Relaxed structures: F-43m CdTe(111)A on Pnma SnSe(100)

4 cells of CdTe(111)A on 4 of SnSe(100), with [1-10] along [001]; the film is strained by +2.9% and −0.2% in the plane and −1.0% along its normal. The learned potential PET-MAD placed the film on the substrate, for up to three pairs of terminations. DFT then relaxed up to 6 Å on each side of the interface, with the rest of the substrate held and the rest of the film rigid, and the same atoms of each slab alone.

The interface (24 Cd, 32 Se, 32 Sn and 24 Te atoms), relaxed in r2SCAN+rVV10:
112
Lattice="0 9.2161 0 -8.2244 -4.6081 0 0 0 57.6" pbc="T T F"
Sn -5.156 -0.482 7.246
Sn -1.044 -0.482 7.246
Sn -5.156 4.126 7.246
Sn -1.044 4.126 7.246
Se -7.212 -2.338 7.551
Se -7.212 2.27 7.551
Se -3.1 2.27 7.551
Se -3.1 6.878 7.551
Se -5.158 -0.033 9.948
Se -1.046 -0.033 9.948
Se -5.158 4.575 9.948
Se -1.046 4.575 9.948
Sn -7.215 -2.798 10.251
Sn -7.215 1.81 10.251
Sn -3.103 1.81 10.251
Sn -3.103 6.418 10.251
Sn -5.14 -1.739 13.01
Sn -5.14 2.869 13.01
Sn -1.028 2.869 13.01
Sn -1.028 7.477 13.01
Se -7.196 0.089 13.346
Se -3.084 0.089 13.346
Se -7.196 4.697 13.346
Se -3.084 4.697 13.346
Se -5.14 -2.216 15.735
Se -5.14 2.393 15.735
Se -1.028 2.393 15.735
Se -1.028 7.001 15.735
Sn -7.196 0.565 16.07
Sn -3.084 0.565 16.07
Sn -7.196 5.173 16.07
Sn -3.084 5.173 16.07
Sn -5.14 -0.565 18.753
Sn -1.028 -0.565 18.753
Sn -5.14 4.043 18.753
Sn -1.028 4.043 18.753
Se -7.196 -2.393 19.089
Se -7.196 2.215 19.089
Se -3.084 2.216 19.089
Se -3.084 6.824 19.089
Se -5.14 -0.089 21.478
Se -1.028 -0.089 21.478
Se -5.14 4.52 21.478
Se -1.028 4.519 21.478
Sn -7.196 -2.869 21.813
Sn -7.196 1.739 21.813
Sn -3.084 1.739 21.813
Sn -3.084 6.347 21.813
Sn -5.105 -1.734 24.533
Sn -5.117 2.817 24.587
Sn -1.007 2.868 24.59
Sn -1.033 7.501 24.573
Se -7.184 0.094 24.722
Se -7.183 4.69 24.727
Se -3.061 0.111 24.922
Se -3.061 4.689 24.898
Se -5.142 -2.194 27.253
Se -5.147 2.403 27.303
Se -0.991 2.391 27.396
Sn -7.154 5.083 27.444
Se -0.981 6.978 27.383
Sn -7.125 0.441 27.472
Sn -3.091 5.177 27.574
Sn -3.112 0.534 27.682
Cd -0.68 2.674 30.353
Cd -0.702 7.031 30.376
Cd -4.43 4.732 30.632
Te -3.437 -1.9 30.835
Te -7.234 0.238 30.804
Te -7.361 4.819 30.847
Te -3.383 2.187 30.854
Cd -7.377 0.192 33.644
Cd -3.247 7.073 33.64
Cd -3.229 2.431 33.676
Cd -7.348 4.799 33.715
Te -5.957 -2.105 34.567
Te -1.83 0.137 34.58
Te -5.95 2.477 34.565
Te -1.859 4.763 34.554
Cd -5.926 -2.128 37.393
Cd -1.814 0.176 37.393
Cd -5.926 2.48 37.393
Cd -1.814 4.784 37.393
Te -4.525 0.175 38.291
Te -0.413 2.479 38.291
Te -4.525 4.783 38.291
Te -0.413 7.087 38.291
Cd -4.555 0.176 41.123
Cd -0.443 2.48 41.123
Cd -4.555 4.784 41.123
Cd -0.443 7.088 41.123
Te -7.267 0.175 42.02
Te -3.154 2.479 42.02
Te -7.267 4.783 42.02
Te -3.154 7.087 42.02
Cd -7.297 0.176 44.852
Cd -3.184 2.48 44.852
Cd -7.297 4.784 44.852
Cd -3.184 7.088 44.852
Te -5.896 -2.129 45.749
Te -1.784 0.175 45.749
Te -5.896 2.479 45.749
Te -1.784 4.783 45.749
Cd -5.94 -2.155 48.585
Cd -1.649 -0.001 48.565
Cd -6.021 2.477 48.578
Cd -1.644 4.966 48.569
Te -4.449 0.162 49.552
Te -0.437 2.487 49.619
Te -4.432 4.777 49.574
Te -0.322 7.09 49.77
Cd -3.124 2.458 50.352

The strained slab of F-43m CdTe(111)A alone (24 Cd and 24 Te atoms), relaxed in r2SCAN+rVV10:
48
Lattice="0 9.2161 0 -8.2244 -4.6081 0 0 0 33.6" pbc="T T F"
Te -7.178 0.167 7.014
Te -3.404 2.214 7.03
Cd -0.68 2.638 7.036
Cd -4.449 4.766 7.033
Cd -0.666 6.921 7.036
Te -3.39 7.308 7.029
Te -7.375 4.777 7.054
Cd -7.334 0.163 9.847
Cd -3.251 2.445 9.858
Cd -7.349 4.772 9.913
Cd -3.25 7.09 9.858
Te -5.952 -2.141 10.798
Te -1.834 0.157 10.8
Te -5.953 2.462 10.799
Te -1.841 4.765 10.766
Cd -5.928 -2.145 13.616
Cd -1.816 0.159 13.616
Cd -5.928 2.463 13.616
Cd -1.816 4.767 13.616
Te -4.528 0.158 14.514
Te -0.415 2.462 14.514
Te -4.528 4.766 14.514
Te -0.415 7.07 14.514
Cd -4.558 0.159 17.345
Cd -0.445 2.463 17.345
Cd -4.558 4.767 17.345
Cd -0.445 7.071 17.345
Te -7.269 0.158 18.243
Te -3.157 2.462 18.243
Te -7.269 4.766 18.243
Te -3.157 7.07 18.243
Cd -7.299 0.159 21.075
Cd -3.187 2.463 21.075
Cd -7.299 4.767 21.075
Cd -3.187 7.071 21.075
Te -5.898 -2.146 21.972
Te -1.786 0.158 21.972
Te -5.898 2.462 21.972
Te -1.786 4.766 21.972
Cd -5.943 -2.172 24.808
Cd -1.652 -0.018 24.788
Cd -6.024 2.461 24.801
Cd -1.647 4.949 24.792
Te -4.452 0.145 25.775
Te -0.439 2.47 25.842
Te -4.434 4.76 25.797
Te -0.325 7.073 25.993
Cd -3.127 2.441 26.575

The interface (24 Cd, 32 Se, 32 Sn and 24 Te atoms), relaxed in r2SCAN+rVV10:
112
Lattice="0 9.2161 0 -8.2244 -4.6081 0 0 0 57.6" pbc="T T F"
Sn -5.156 -0.482 7.249
Sn -1.044 -0.482 7.249
Sn -5.156 4.126 7.249
Sn -1.044 4.126 7.249
Se -7.212 -2.338 7.554
Se -7.212 2.27 7.554
Se -3.1 2.27 7.554
Se -3.1 6.878 7.554
Se -5.158 -0.033 9.951
Se -1.046 -0.033 9.951
Se -5.158 4.575 9.951
Se -1.046 4.575 9.951
Sn -7.215 -2.798 10.253
Sn -7.215 1.81 10.253
Sn -3.103 1.81 10.253
Sn -3.103 6.418 10.253
Sn -5.14 -1.739 13.013
Sn -5.14 2.869 13.013
Sn -1.028 2.869 13.013
Sn -1.028 7.477 13.013
Se -7.196 0.089 13.348
Se -3.084 0.089 13.348
Se -7.196 4.697 13.348
Se -3.084 4.697 13.348
Se -5.14 -2.216 15.738
Se -5.14 2.393 15.738
Se -1.028 2.393 15.738
Se -1.028 7.001 15.738
Sn -7.196 0.565 16.073
Sn -3.084 0.565 16.073
Sn -7.196 5.173 16.073
Sn -3.084 5.173 16.073
Sn -5.14 -0.565 18.756
Sn -1.028 -0.565 18.756
Sn -5.14 4.043 18.756
Sn -1.028 4.043 18.756
Se -7.196 -2.393 19.091
Se -7.196 2.215 19.091
Se -3.084 2.216 19.091
Se -3.084 6.824 19.091
Se -5.14 -0.089 21.481
Se -1.028 -0.089 21.481
Se -5.14 4.52 21.481
Se -1.028 4.519 21.481
Sn -7.196 -2.869 21.816
Sn -7.196 1.739 21.816
Sn -3.084 1.739 21.816
Sn -3.084 6.347 21.816
Sn -5.204 3.106 24.164
Sn -1.17 2.775 24.536
Sn -5.183 -1.954 24.603
Sn -0.911 7.412 24.599
Se -7.19 4.774 24.793
Se -7.287 -0.121 24.863
Se -3.136 4.772 24.935
Se -3.034 -0.098 24.952
Se -5.197 1.843 26.877
Se -1.327 2.524 27.246
Se -5.149 -2.179 27.326
Se -0.934 7.039 27.328
Sn -7.343 0.138 27.571
Sn -3.001 0.338 27.587
Sn -2.958 5.232 27.644
Sn -7.322 -3.831 27.954
Te -5.35 3.164 29.103
Cd -7.217 -2.117 30.22
Cd -3.203 0.238 30.686
Cd -3.211 4.589 31.011
Cd -7.172 2.356 31.166
Te -1.748 7.019 31.508
Te -1.626 2.371 31.633
Te -5.821 -0.057 31.725
Te -5.891 4.867 31.892
Cd -1.618 6.837 34.413
Cd -5.72 -0.093 34.541
Cd -1.611 2.222 34.465
Cd -5.712 4.506 34.654
Te -4.321 -2.391 35.4
Te -0.209 -0.087 35.4
Te -4.321 2.217 35.4
Te -0.209 4.521 35.4
Cd -4.351 -2.39 38.231
Cd -0.239 -0.086 38.231
Cd -4.351 2.218 38.231
Cd -0.239 4.522 38.231
Te -7.062 -2.391 39.129
Te -2.95 -0.087 39.129
Te -7.062 2.217 39.129
Te -2.95 4.521 39.129
Cd -7.093 -2.39 41.961
Cd -2.98 -0.086 41.961
Cd -7.093 2.218 41.961
Cd -2.98 4.522 41.961
Te -5.692 -0.087 42.858
Te -1.58 2.217 42.858
Te -5.692 4.521 42.858
Te -1.58 6.825 42.858
Cd -5.722 -0.086 45.69
Cd -1.61 2.218 45.69
Cd -5.722 4.522 45.69
Cd -1.61 6.826 45.69
Te -4.314 -2.391 46.519
Te -0.197 -0.097 46.596
Te -4.326 2.217 46.601
Te -0.197 4.531 46.599
Cd -4.282 -2.387 49.347
Cd -3.653 2.217 49.34
Cd -0.478 0.424 49.357
Cd -0.472 4.008 49.359
Te -6.932 -2.394 50.509
Te -2.912 -0.157 50.535
Te -2.91 4.592 50.526

The strained slab of F-43m CdTe(111)A alone (24 Cd and 24 Te atoms), relaxed in r2SCAN+rVV10:
48
Lattice="0 9.2161 0 -8.2244 -4.6081 0 0 0 35.84" pbc="T T F"
Te -4.473 2.162 7.051
Cd -3.28 0.091 8.759
Cd -6.89 2.161 8.765
Cd -3.28 4.231 8.758
Te -1.734 6.764 9.378
Cd -7.287 -2.443 9.901
Te -1.766 2.158 10.049
Te -5.848 4.477 10.049
Te -5.843 -0.152 10.055
Cd -1.7 6.774 12.379
Cd -5.83 -0.147 12.857
Cd -1.707 2.165 12.851
Cd -5.829 4.477 12.853
Te -4.422 -2.445 13.625
Te -0.31 -0.141 13.625
Te -4.422 2.163 13.625
Te -0.31 4.467 13.625
Cd -4.452 -2.444 16.456
Cd -0.34 -0.14 16.456
Cd -4.452 2.164 16.456
Cd -0.34 4.468 16.456
Te -7.164 -2.445 17.354
Te -3.051 -0.141 17.354
Te -7.164 2.163 17.354
Te -3.051 4.467 17.354
Cd -7.194 -2.444 20.186
Cd -3.082 -0.14 20.186
Cd -7.194 2.164 20.186
Cd -3.082 4.468 20.186
Te -5.793 -0.141 21.083
Te -1.681 2.163 21.083
Te -5.793 4.467 21.083
Te -1.681 6.771 21.083
Cd -5.823 -0.14 23.915
Cd -1.711 2.164 23.915
Cd -5.823 4.468 23.915
Cd -1.711 6.772 23.915
Te -4.415 -2.445 24.744
Te -0.298 -0.151 24.821
Te -4.428 2.163 24.826
Te -0.298 4.477 24.824
Cd -4.383 -2.441 27.572
Cd -0.579 0.37 27.582
Cd -3.755 2.163 27.565
Cd -0.573 3.954 27.585
Te -7.033 -2.448 28.734
Te -3.014 -0.211 28.76
Te -3.011 4.538 28.751
